Relaxed structures from a DFT study of an O vacancy holding one H in amorphous InGaZnO4

They can include metastable forms and reference structures, such as a clean host or a free molecule. Learned potentials proposed many of the starting structures, and made any amorphous part.

A periodic cell (Ga24HIn24O95Zn24, charge +1), relaxed in HSE06:
168
Lattice="12.8387 0 0 0 12.8387 0 0 0 12.8387" pbc="T T T"
O 2.439 6.108 0.131
In 12.69 12.632 0.129
O 12.63 9.353 0.17
In 6.587 12.235 0.341
Zn 11.373 2.827 0.542
O 6.67 3.821 0.453
O 9.84 6.576 0.476
O 7.111 10.002 0.521
Zn 3.113 10.56 0.49
In 8.494 8.213 0.626
O 9.913 9.735 0.583
In 0.859 7.66 0.671
In 1.635 2.417 0.771
Ga 5.221 2.782 0.848
Zn 9.408 11.601 0.862
O 4.903 6.308 1.021
O 5.491 1.016 1.094
O 2.76 8.553 1.092
O 1.543 11.67 1.26
O 4.82 11.202 1.377
O 12.618 1.599 1.477
Zn 8.396 3.595 1.493
O 11.237 11.964 1.517
Ga 3.389 5.237 1.615
Zn 11.606 10.023 1.712
O 7.985 12.341 1.943
Zn 10.87 5.999 2.008
O 10.471 4.034 2.059
O 1.907 4.055 2.064
O 2.699 1.278 2.28
O 12.738 6.718 2.294
Zn 4.319 12.833 2.269
O 4.573 3.739 2.389
In 6.184 9.911 2.441
O 7.577 8.188 2.529
Zn 6.061 6.749 2.726
Zn 11.712 0.505 2.882
O 7.554 2.35 2.913
O 7.555 5.219 2.852
Ga 1.771 12.531 2.853
Ga 3.038 8.176 2.985
O 2.803 6.325 3.058
O 4.843 8.452 3.2
Ga 8.328 0.728 3.262
O 11.265 9.381 3.517
O 10.143 1.425 3.599
In 3.009 2.834 3.594
In 0.791 5.231 3.554
O 10.062 6.686 3.619
Ga 10.638 3.232 3.695
In 6.254 3.783 3.716
Zn 9.215 8.377 3.652
O 1.646 9.133 3.668
Zn 12.761 8.152 3.831
O 0.407 0.115 3.92
O 3.291 12.053 3.892
O 12.355 3.631 4.237
Ga 8.728 5.641 4.215
O 5.338 5.703 4.333
O 6.122 10.598 4.374
O 4.474 2.062 4.832
O 9.353 3.982 4.81
O 2.316 4.341 4.796
O 8.438 12.516 4.788
Ga 3.56 5.745 4.964
O 0.071 6.625 5.006
Zn 2.184 10.471 4.958
Zn 5.098 9.037 5.15
O 8.852 9.453 5.162
In 10.602 10.405 5.234
Zn 4.281 0.106 5.365
O 3.324 7.471 5.451
Ga 7.154 11.436 5.626
Zn 9.908 0.77 5.69
O 11.183 12.214 5.7
O 6.686 3.816 5.774
O 8.179 6.357 5.827
In 0.411 12.178 5.946
In 12.693 3.033 6.191
O 3.683 10.022 6.21
Ga 8.409 3.351 6.272
O 6.017 12.824 6.273
In 6.141 6.059 6.411
O 10.797 2.387 6.517
O 6.086 8.128 6.532
O 0.801 1.309 6.619
In 4.8 3.033 6.637
H 11.47 8.331 6.618
O 4.209 5.037 6.697
Zn 7.975 8.671 6.712
Ga 0.052 6.305 6.758
O 8.472 1.591 6.936
O 11.477 9.255 6.883
O 0.736 4.634 7.142
O 3.185 12.802 7.061
In 3.042 8.172 7.319
O 7.388 10.541 7.253
Zn 9.367 6.051 7.371
Ga 6.899 0.864 7.623
O 0.902 7.732 7.623
O 11.296 5.999 7.697
Ga 3.328 11.114 7.664
O 3.112 2.716 7.822
Ga 2.118 1.206 7.87
O 8.745 4.239 7.858
Ga 0.206 9.752 8.029
O 6.064 2.433 8.134
O 12.47 11.478 8.188
In 2.441 4.576 8.319
O 8.942 7.757 8.287
Zn 5.959 9.739 8.316
O 2.055 9.922 8.348
In 10.046 2.278 8.449
O 6.207 5.934 8.603
O 2.97 6.478 8.768
O 4.53 8.49 8.877
O 4.518 11.079 9.039
Zn 10.453 8.744 9.071
O 7.097 0.028 9.215
O 11.911 3.159 9.154
Ga 11.763 4.995 9.194
In 7.015 3.941 9.286
Ga 4.712 6.716 9.383
O 10.279 0.456 9.46
O 1.391 0.757 9.491
Ga 0.977 7.537 9.571
O 12.397 8.84 9.57
Ga 11.371 11.837 9.582
O 0.562 5.737 9.678
O 9.999 10.544 9.841
O 8.712 2.694 10.049
Zn 5.323 12.593 9.982
O 7.129 9.369 10.061
In 8.086 11.322 10.115
In 8.026 7.389 10.165
O 2.294 3.683 10.312
Zn 3.485 9.652 10.258
O 4.011 1.021 10.622
In 0.199 2.145 10.632
O 10.62 5.285 10.592
O 5.416 3.828 10.654
O 7.783 5.363 10.773
Ga 2.462 0.047 10.88
Ga 3.897 2.878 10.903
O 1.929 8.359 10.9
O 9.973 8.059 10.978
O 4.581 6.484 11.179
O 12.186 11.356 11.246
Zn 9.221 4.171 11.329
Zn 0.802 9.97 11.342
O 6.132 11.423 11.349
In 9.513 1.245 11.361
O 2.498 11.125 11.368
In 1.27 5.114 11.58
Zn 10.883 9.778 11.707
O 11.537 1.256 11.808
Ga 10.867 6.659 11.794
Ga 6.226 9.482 11.768
O 4.443 9.142 11.996
O 8.598 12.369 12.004
O 1.441 0.97 12.089
In 6.109 5.421 12.108
O 12.639 6.555 12.139
O 7.042 7.615 12.078
O 0.237 3.505 12.309
Ga 3.841 7.474 12.617
O 9.468 2.89 12.756
O 3.623 3.104 12.758

A periodic cell (Ga24HIn24O95Zn24, charge +1), relaxed in r2SCAN:
168
Lattice="12.8387 0 0 0 12.8387 0 0 0 12.8387" pbc="T T T"
In 12.669 12.601 0.085
O 2.417 6.093 0.166
O 12.602 9.365 0.153
In 6.571 12.26 0.347
O 6.668 3.777 0.428
Zn 3.162 10.543 0.418
O 9.803 6.533 0.452
Zn 11.361 2.824 0.581
O 9.919 9.659 0.573
O 7.126 10.021 0.553
In 0.812 7.676 0.712
In 8.472 8.171 0.697
In 1.624 2.389 0.809
Zn 9.351 11.518 0.818
Ga 5.2 2.792 0.866
O 4.923 6.233 1.074
O 2.727 8.572 1.066
O 5.46 1.025 1.157
O 1.59 11.622 1.15
O 4.792 11.232 1.408
O 11.178 11.927 1.431
O 12.606 1.543 1.534
Zn 8.367 3.602 1.525
Ga 3.385 5.266 1.635
Zn 11.562 9.981 1.723
O 7.99 12.344 1.939
Zn 10.87 6.038 2.001
O 1.896 4.056 2.101
O 10.517 4.061 2.096
Zn 4.319 0.019 2.333
O 2.581 1.228 2.386
O 4.548 3.701 2.424
O 12.71 6.759 2.353
In 6.15 9.934 2.45
O 7.474 8.152 2.56
Zn 5.994 6.72 2.705
Zn 11.563 0.458 2.776
O 7.57 5.165 2.826
Ga 1.806 12.372 2.776
O 7.556 2.348 2.944
Ga 3.04 8.215 2.941
O 2.779 6.36 3.083
O 4.828 8.469 3.208
Ga 8.311 0.721 3.277
O 10.149 1.413 3.628
In 2.973 2.847 3.643
In 0.774 5.252 3.605
O 9.988 6.801 3.559
O 11.632 9.694 3.639
Ga 10.677 3.214 3.717
In 6.23 3.766 3.739
O 1.71 9.222 3.676
H 12.678 11.359 3.654
O 0.184 12.286 3.688
Zn 12.834 8.212 3.887
Zn 8.891 8.315 3.863
O 3.255 12.041 3.939
Ga 8.755 5.613 4.171
O 12.392 3.596 4.279
O 5.335 5.711 4.339
O 6.145 10.583 4.41
O 9.402 3.995 4.836
O 8.406 12.56 4.818
O 4.466 2.071 4.868
O 2.316 4.375 4.853
Ga 3.553 5.787 4.983
O 0.064 6.682 5.033
Zn 2.196 10.499 5.035
Zn 5.076 9.029 5.151
O 8.86 9.527 5.252
Zn 4.289 0.122 5.392
O 3.361 7.525 5.463
In 10.776 10.139 5.533
Zn 9.911 0.68 5.734
Ga 7.185 11.43 5.659
O 6.689 3.835 5.801
O 8.191 6.392 5.763
O 11.165 12.106 5.796
O 3.714 10.068 6.235
In 0.362 12.094 6.225
In 12.654 3.093 6.297
Ga 8.416 3.336 6.272
O 5.998 12.793 6.306
In 6.162 6.084 6.409
O 0.822 1.317 6.511
O 10.783 2.323 6.524
O 6.093 8.169 6.549
In 4.771 3.095 6.672
O 4.205 5.114 6.737
Ga 12.756 6.485 6.802
Zn 7.968 8.712 6.793
O 8.448 1.586 6.956
O 3.198 0.003 7.086
O 0.654 4.765 7.154
O 11.513 9.078 7.176
In 3.073 8.2 7.34
O 7.428 10.592 7.335
Zn 9.33 6.058 7.353
Ga 6.865 0.876 7.639
O 0.965 7.736 7.71
Ga 3.357 11.151 7.694
Ga 2.096 1.248 7.841
O 3.036 2.788 7.804
O 11.229 6.042 7.779
O 8.741 4.238 7.862
Ga 0.227 9.656 8.129
O 6.016 2.437 8.171
O 8.86 7.731 8.274
Zn 5.979 9.742 8.333
O 12.59 11.466 8.282
In 2.332 4.625 8.367
O 2.121 9.931 8.419
In 10.011 2.277 8.47
O 6.236 5.944 8.613
O 2.952 6.507 8.861
O 4.559 8.497 8.902
Zn 10.492 8.717 8.882
O 4.585 11.118 9.036
O 11.944 3.146 9.082
Ga 11.757 4.989 9.207
O 7.113 0.087 9.256
In 6.998 3.945 9.327
Ga 4.741 6.708 9.392
O 10.242 0.426 9.457
O 1.36 0.773 9.454
Ga 11.368 11.828 9.585
O 0.568 5.707 9.735
Ga 1.163 7.473 9.659
O 12.662 8.851 9.808
O 10.036 10.488 9.78
In 8.121 11.317 10.033
Zn 5.347 12.641 10.013
O 8.695 2.699 10.091
O 7.137 9.384 10.079
In 8.035 7.387 10.182
Zn 3.56 9.752 10.231
O 2.216 3.633 10.351
O 3.985 1.022 10.61
In 0.203 2.171 10.635
O 5.343 3.881 10.654
O 10.646 5.175 10.653
Ga 2.428 0.043 10.839
O 7.766 5.358 10.828
O 10.053 8.01 10.847
Ga 3.861 2.877 10.918
O 2.103 8.195 11.107
O 4.585 6.53 11.189
O 12.143 11.357 11.249
Zn 0.785 9.936 11.31
O 2.45 11.104 11.287
In 9.492 1.226 11.39
Zn 9.179 4.159 11.416
O 6.098 11.439 11.366
In 1.219 5.079 11.663
Zn 10.889 9.707 11.658
O 11.524 1.282 11.813
Ga 10.852 6.625 11.773
Ga 6.242 9.502 11.791
O 4.436 9.235 11.998
O 8.589 12.319 11.978
O 1.43 0.961 12.081
O 7.04 7.638 12.098
In 6.076 5.469 12.188
O 12.599 6.513 12.22
O 0.196 3.47 12.389
Ga 3.568 7.579 12.36
O 9.445 2.862 12.828
O 3.587 3.068 12.78

A periodic cell (Ga24HIn24O95Zn24, charge +1), relaxed in HSE06:
168
Lattice="12.8387 0 0 0 12.8387 0 0 0 12.8387" pbc="T T T"
O 2.429 6.091 0.138
In 12.671 12.614 0.091
O 12.61 9.345 0.161
O 6.663 3.777 0.421
Zn 3.154 10.546 0.418
In 6.572 12.258 0.37
O 9.83 6.582 0.461
Zn 11.369 2.837 0.582
O 9.912 9.682 0.584
O 7.115 10.033 0.568
In 0.814 7.661 0.718
In 8.481 8.193 0.703
In 1.628 2.392 0.807
Zn 9.361 11.546 0.824
Ga 5.206 2.785 0.866
O 2.722 8.559 1.045
O 4.937 6.199 1.062
O 5.463 1.02 1.152
O 1.585 11.64 1.157
O 4.79 11.229 1.41
O 11.192 11.935 1.43
O 12.615 1.552 1.533
Zn 8.364 3.591 1.513
Ga 3.388 5.269 1.619
Zn 11.57 9.994 1.727
O 7.998 12.366 1.936
Zn 10.864 6.035 2.014
O 1.913 4.058 2.086
O 10.527 4.053 2.104
Zn 4.312 0.018 2.327
O 2.579 1.241 2.385
O 4.566 3.684 2.428
O 12.726 6.74 2.352
In 6.136 9.924 2.448
O 7.479 8.154 2.548
Zn 6.001 6.713 2.689
Zn 11.574 0.465 2.774
O 7.589 5.16 2.833
Ga 1.8 12.393 2.778
O 7.556 2.348 2.937
Ga 3.046 8.208 2.918
O 2.788 6.359 3.063
O 4.828 8.462 3.192
Ga 8.314 0.728 3.282
O 10.154 1.409 3.63
In 2.99 2.855 3.629
In 0.783 5.243 3.602
O 9.988 6.779 3.577
O 11.657 9.685 3.644
Ga 10.678 3.208 3.721
In 6.247 3.778 3.722
O 1.728 9.206 3.67
H 12.69 11.375 3.669
O 0.188 12.298 3.693
Zn 0.02 8.198 3.892
Zn 8.878 8.288 3.868
O 3.245 12.052 3.932
Ga 8.766 5.588 4.186
O 12.39 3.596 4.283
O 5.341 5.705 4.322
O 6.154 10.566 4.396
O 9.403 3.968 4.844
O 2.322 4.381 4.82
O 8.383 12.571 4.822
O 4.42 2.063 4.892
Ga 3.563 5.784 4.967
O 0.074 6.659 5.036
Zn 2.193 10.496 5.03
Zn 5.073 9.018 5.151
O 8.904 9.484 5.262
Zn 4.25 0.134 5.416
O 3.363 7.513 5.466
In 10.794 10.129 5.523
Zn 9.909 0.667 5.743
Ga 7.15 11.446 5.651
O 6.682 3.809 5.774
O 8.188 6.35 5.772
O 11.162 12.089 5.807
O 3.707 10.059 6.237
In 12.651 3.076 6.284
Ga 8.4 3.331 6.278
In 0.348 12.098 6.256
O 5.984 12.809 6.305
In 6.157 6.066 6.391
O 0.816 1.315 6.537
O 10.797 2.308 6.548
O 6.101 8.132 6.518
In 4.769 3.094 6.667
O 4.21 5.096 6.699
Ga 12.77 6.45 6.802
Zn 7.955 8.71 6.785
O 8.452 1.585 6.963
O 3.177 12.825 7.113
O 0.657 4.728 7.159
O 11.513 9.11 7.191
In 3.064 8.186 7.331
O 7.389 10.577 7.295
Zn 9.326 6.057 7.371
Ga 6.866 0.878 7.636
O 0.961 7.717 7.705
Ga 3.345 11.131 7.696
O 3.045 2.787 7.812
O 11.237 6.018 7.767
Ga 2.097 1.253 7.855
O 8.732 4.228 7.862
Ga 0.22 9.668 8.138
O 6.026 2.446 8.152
O 8.848 7.731 8.296
Zn 5.972 9.758 8.349
O 12.587 11.477 8.313
In 2.328 4.61 8.372
O 2.111 9.909 8.406
In 10.008 2.286 8.473
O 6.197 5.89 8.575
O 2.958 6.484 8.839
O 4.557 8.481 8.872
Zn 10.466 8.759 8.875
O 4.561 11.106 9.047
O 11.915 3.158 9.133
O 7.096 0.059 9.238
Ga 11.752 4.998 9.219
In 6.986 3.95 9.319
Ga 4.742 6.698 9.367
O 10.261 0.459 9.479
O 1.358 0.801 9.471
Ga 1.157 7.475 9.641
Ga 11.355 11.84 9.603
O 0.566 5.712 9.737
O 12.672 8.856 9.809
O 10.009 10.52 9.79
Zn 5.335 12.627 10.021
O 8.688 2.707 10.086
O 7.139 9.403 10.092
In 8.106 11.339 10.092
In 8.063 7.421 10.216
Zn 3.544 9.736 10.225
O 2.234 3.652 10.354
O 3.975 1.019 10.613
In 0.185 2.168 10.647
O 10.634 5.221 10.65
O 5.353 3.866 10.663
Ga 2.417 0.05 10.847
O 7.746 5.387 10.812
Ga 3.863 2.873 10.923
O 10.067 8.036 10.857
O 2.122 8.194 11.069
O 4.615 6.549 11.17
Zn 0.775 9.938 11.312
O 2.435 11.111 11.287
O 12.128 11.364 11.267
In 9.501 1.257 11.393
Zn 9.172 4.183 11.383
O 6.12 11.453 11.385
In 1.224 5.079 11.652
Zn 10.887 9.726 11.675
O 11.524 1.286 11.831
Ga 10.869 6.652 11.781
Ga 6.242 9.506 11.803
O 4.438 9.236 11.988
O 8.594 12.361 11.988
O 1.422 0.967 12.088
O 7.066 7.665 12.106
In 6.065 5.452 12.17
O 12.615 6.513 12.216
Ga 3.558 7.582 12.319
O 0.213 3.473 12.38
O 9.457 2.894 12.807
O 3.594 3.053 12.783

A periodic cell (Ga24HIn24O95Zn24, charge +1), relaxed in r2SCAN:
168
Lattice="12.8387 0 0 0 12.8387 0 0 0 12.8387" pbc="T T T"
O 2.411 6.12 0.158
O 12.649 9.398 0.185
In 12.675 12.582 0.17
O 6.651 3.741 0.414
O 9.8 6.513 0.437
In 6.519 12.205 0.356
O 9.943 9.678 0.484
O 7.103 9.99 0.538
Zn 11.323 2.734 0.612
In 8.495 8.188 0.631
Zn 3.046 10.576 0.603
In 1.591 2.402 0.832
In 0.8 7.674 0.779
Zn 9.395 11.525 0.798
Ga 5.17 2.766 0.856
O 2.714 8.58 1.038
O 5.413 0.995 1.149
O 4.955 6.165 1.054
O 4.797 11.209 1.4
O 1.513 11.712 1.412
Zn 8.328 3.555 1.506
O 11.203 11.893 1.541
O 12.586 1.504 1.609
Ga 3.392 5.289 1.633
Zn 11.559 9.958 1.737
O 8.01 12.363 1.841
Zn 10.804 5.929 1.989
O 10.426 3.962 2.084
O 1.883 4.087 2.089
O 12.641 6.661 2.31
Zn 4.21 12.824 2.291
O 2.574 1.298 2.396
O 4.527 3.686 2.409
In 6.118 9.784 2.427
O 7.632 8.137 2.525
Zn 6.1 6.594 2.686
O 7.524 2.34 2.938
O 7.541 5.117 2.9
Ga 3.07 8.263 2.938
Zn 11.648 0.336 2.967
Ga 1.627 12.6 3.022
O 2.768 6.373 3.08
H 3.588 9.954 3.061
Ga 8.254 0.699 3.198
O 4.981 8.166 3.164
O 11.163 9.302 3.529
O 10.101 1.333 3.645
In 0.748 5.241 3.573
O 10.052 6.609 3.629
Zn 9.223 8.338 3.649
In 2.963 2.884 3.653
Ga 10.63 3.135 3.699
O 1.495 9.02 3.721
In 6.167 3.695 3.77
Zn 12.661 8.089 3.86
O 3.231 12.245 4.007
Ga 8.74 5.554 4.24
O 0.247 12.68 4.199
O 12.332 3.583 4.258
O 5.287 5.6 4.388
O 6.043 10.49 4.383
Zn 2.792 10.348 4.465
O 8.191 12.544 4.736
O 4.494 2.168 4.891
O 9.428 3.901 4.915
O 2.246 4.377 4.872
Ga 3.511 5.779 4.964
O 12.817 6.584 5.046
Zn 5.116 8.858 5.105
O 8.821 9.364 5.2
Zn 4.266 0.244 5.438
O 3.418 7.522 5.464
In 10.71 10.015 5.497
Zn 9.677 0.632 5.629
Ga 7.05 11.376 5.621
O 6.645 3.821 5.84
O 8.157 6.254 5.844
O 10.849 11.983 5.765
O 3.682 10.066 6.178
In 12.56 0.036 6.325
In 12.673 3.235 6.264
Ga 8.335 3.367 6.309
In 6.107 6.039 6.422
O 5.948 12.787 6.353
O 1.036 1.596 6.561
O 11.136 1.843 6.588
O 6.068 8.11 6.589
In 4.776 3.105 6.741
Zn 7.947 8.645 6.738
O 4.119 5.091 6.779
Ga 12.757 6.52 6.82
O 8.502 1.597 6.928
O 3.078 12.819 7.031
O 11.56 9.076 7.137
O 0.671 4.812 7.225
In 3.059 8.232 7.319
O 7.38 10.549 7.267
Zn 9.353 6.041 7.373
Ga 6.911 0.846 7.633
Ga 3.363 11.157 7.633
O 0.973 7.768 7.696
O 11.242 6.064 7.811
O 8.859 4.177 7.878
Ga 2.183 1.266 7.957
O 3.195 2.761 8.05
Ga 0.219 9.726 8.086
O 12.552 11.575 8.096
O 6.107 2.424 8.164
O 8.877 7.728 8.262
Zn 5.974 9.736 8.322
O 2.068 10.005 8.332
In 10.066 2.26 8.435
In 2.377 4.631 8.393
O 6.222 5.915 8.623
O 2.942 6.54 8.854
O 4.534 8.529 8.894
Zn 10.519 8.693 8.869
O 4.546 11.139 9.019
O 11.947 3.157 9.09
O 7.15 0.044 9.236
Ga 11.78 5 9.229
O 10.324 0.445 9.449
In 7.012 3.911 9.371
Ga 4.733 6.736 9.38
O 1.339 0.74 9.496
Ga 1.158 7.505 9.636
Ga 11.42 11.837 9.563
O 10.09 10.493 9.726
O 0.57 5.746 9.759
O 12.65 8.917 9.761
O 7.15 9.369 10.046
Zn 5.366 12.636 10.004
O 8.721 2.668 10.068
In 8.148 11.277 10.053
In 8.045 7.36 10.159
Zn 3.586 9.805 10.272
O 2.164 3.633 10.38
O 3.973 1.004 10.591
O 5.323 3.856 10.647
In 0.182 2.161 10.674
O 10.663 5.167 10.671
O 7.776 5.325 10.828
O 10.063 8.004 10.829
Ga 2.426 0.035 10.899
Ga 3.828 2.867 10.905
O 2.11 8.261 11.047
O 4.563 6.518 11.17
O 12.204 11.377 11.221
Zn 0.813 9.922 11.336
O 6.122 11.423 11.338
In 9.495 1.199 11.371
Zn 9.204 4.131 11.411
O 2.463 11.114 11.409
Zn 10.925 9.721 11.608
In 1.188 5.087 11.69
Ga 10.862 6.629 11.776
Ga 6.248 9.468 11.765
O 11.521 1.249 11.866
O 8.642 12.266 11.936
O 4.459 9.21 11.972
O 1.415 0.951 12.127
O 7.051 7.617 12.052
In 6.051 5.439 12.168
O 12.617 6.585 12.196
Ga 3.54 7.601 12.314
O 0.153 3.473 12.417
O 9.417 2.815 12.806
O 3.561 3.046 12.765

A periodic cell (Ga24HIn24O95Zn24, charge +1), relaxed in HSE06:
168
Lattice="12.8387 0 0 0 12.8387 0 0 0 12.8387" pbc="T T T"
O 2.428 6.118 0.129
O 12.654 9.375 0.195
In 12.67 12.601 0.18
O 6.646 3.733 0.405
O 9.829 6.561 0.444
In 6.501 12.2 0.387
O 9.934 9.702 0.494
Zn 11.333 2.752 0.609
In 8.506 8.209 0.649
O 7.087 10.003 0.561
Zn 3.021 10.578 0.629
In 1.594 2.403 0.834
In 0.806 7.658 0.779
Zn 9.4 11.555 0.795
Ga 5.173 2.758 0.859
O 4.971 6.126 1.042
O 2.712 8.568 1.02
O 5.404 0.989 1.153
O 4.785 11.207 1.405
O 1.498 11.73 1.428
Zn 8.325 3.541 1.491
O 11.212 11.903 1.541
O 12.591 1.516 1.609
Ga 3.393 5.293 1.616
Zn 11.56 9.969 1.741
O 8.014 12.397 1.825
Zn 10.804 5.928 1.995
O 10.439 3.956 2.09
O 1.899 4.088 2.075
O 12.66 6.646 2.309
Zn 4.192 12.822 2.292
O 2.561 1.31 2.408
O 4.545 3.671 2.413
In 6.098 9.771 2.427
O 7.641 8.147 2.524
Zn 6.104 6.584 2.674
O 7.52 2.34 2.929
O 7.549 5.116 2.907
Ga 3.076 8.254 2.922
Zn 11.648 0.346 2.968
H 3.611 9.946 3.048
Ga 1.613 12.618 3.037
O 2.778 6.369 3.062
O 4.983 8.153 3.15
Ga 8.252 0.706 3.201
O 11.192 9.3 3.543
In 2.983 2.895 3.64
In 0.758 5.233 3.566
O 10.049 6.594 3.634
O 10.097 1.334 3.652
Ga 10.631 3.133 3.705
Zn 9.224 8.321 3.664
O 1.513 9.01 3.706
In 6.182 3.702 3.758
Zn 12.684 8.075 3.867
O 3.213 12.242 4.007
Ga 8.746 5.537 4.249
O 0.239 12.7 4.213
O 12.329 3.59 4.267
O 5.29 5.588 4.383
O 6.047 10.472 4.37
Zn 2.8 10.338 4.459
O 8.17 12.545 4.729
O 2.251 4.38 4.841
O 4.459 2.161 4.908
O 9.422 3.883 4.913
Ga 3.517 5.775 4.954
O 0.001 6.565 5.048
Zn 5.12 8.839 5.104
O 8.864 9.319 5.228
Zn 4.23 0.253 5.454
O 3.413 7.511 5.463
In 10.721 10.015 5.492
Zn 9.663 0.615 5.633
Ga 7.012 11.389 5.612
O 6.642 3.793 5.817
O 10.849 11.976 5.771
O 8.156 6.209 5.855
O 3.685 10.057 6.179
In 12.537 0.042 6.342
In 12.679 3.219 6.254
Ga 8.328 3.363 6.31
O 5.936 12.802 6.348
In 6.106 6.013 6.407
O 1.016 1.58 6.59
O 11.138 1.852 6.605
O 6.075 8.065 6.564
In 4.777 3.103 6.733
Zn 7.929 8.639 6.741
O 4.109 5.071 6.751
Ga 12.78 6.48 6.82
O 8.503 1.593 6.93
O 11.561 9.117 7.15
O 3.067 12.806 7.055
O 0.683 4.775 7.23
O 7.339 10.532 7.231
In 3.049 8.221 7.308
Zn 9.351 6.036 7.39
Ga 6.908 0.849 7.629
Ga 3.359 11.14 7.632
O 0.969 7.748 7.691
O 11.254 6.029 7.788
O 8.858 4.161 7.876
Ga 2.181 1.264 7.969
O 3.197 2.753 8.035
O 6.115 2.433 8.146
Ga 0.211 9.748 8.098
O 12.546 11.597 8.117
O 8.869 7.72 8.289
Zn 5.969 9.75 8.345
O 2.057 9.991 8.301
In 10.062 2.272 8.436
In 2.394 4.62 8.38
O 6.173 5.848 8.582
O 2.946 6.521 8.839
O 4.531 8.513 8.861
Zn 10.494 8.737 8.857
O 4.524 11.127 9.031
O 11.921 3.167 9.137
O 7.13 0.016 9.214
Ga 11.777 5.008 9.237
In 6.997 3.915 9.365
Ga 4.734 6.725 9.355
O 10.343 0.481 9.466
O 1.341 0.763 9.517
Ga 1.155 7.508 9.617
Ga 11.408 11.852 9.58
O 10.069 10.524 9.725
O 0.562 5.756 9.763
O 12.668 8.931 9.763
Zn 5.357 12.622 10.017
O 8.709 2.677 10.064
O 7.159 9.393 10.061
In 8.14 11.303 10.098
In 8.084 7.396 10.202
Zn 3.576 9.792 10.272
O 2.19 3.655 10.371
O 3.965 1 10.6
In 0.17 2.159 10.683
O 5.333 3.835 10.66
O 10.646 5.216 10.66
O 7.751 5.355 10.809
O 10.089 8.032 10.838
Ga 2.417 0.039 10.914
Ga 3.828 2.862 10.913
O 2.126 8.258 11.017
O 4.597 6.534 11.152
O 12.185 11.384 11.239
Zn 0.804 9.923 11.341
In 9.506 1.231 11.373
Zn 9.195 4.157 11.376
O 2.447 11.118 11.414
O 6.145 11.441 11.363
Zn 10.92 9.742 11.622
In 1.201 5.087 11.673
Ga 10.883 6.654 11.782
Ga 6.256 9.474 11.78
O 11.524 1.259 11.879
O 8.666 12.303 11.93
O 4.47 9.204 11.955
O 1.408 0.954 12.138
O 7.087 7.651 12.063
In 6.04 5.415 12.151
O 12.633 6.571 12.203
Ga 3.536 7.604 12.276
O 0.179 3.475 12.403
O 9.432 2.852 12.783
O 3.565 3.031 12.77
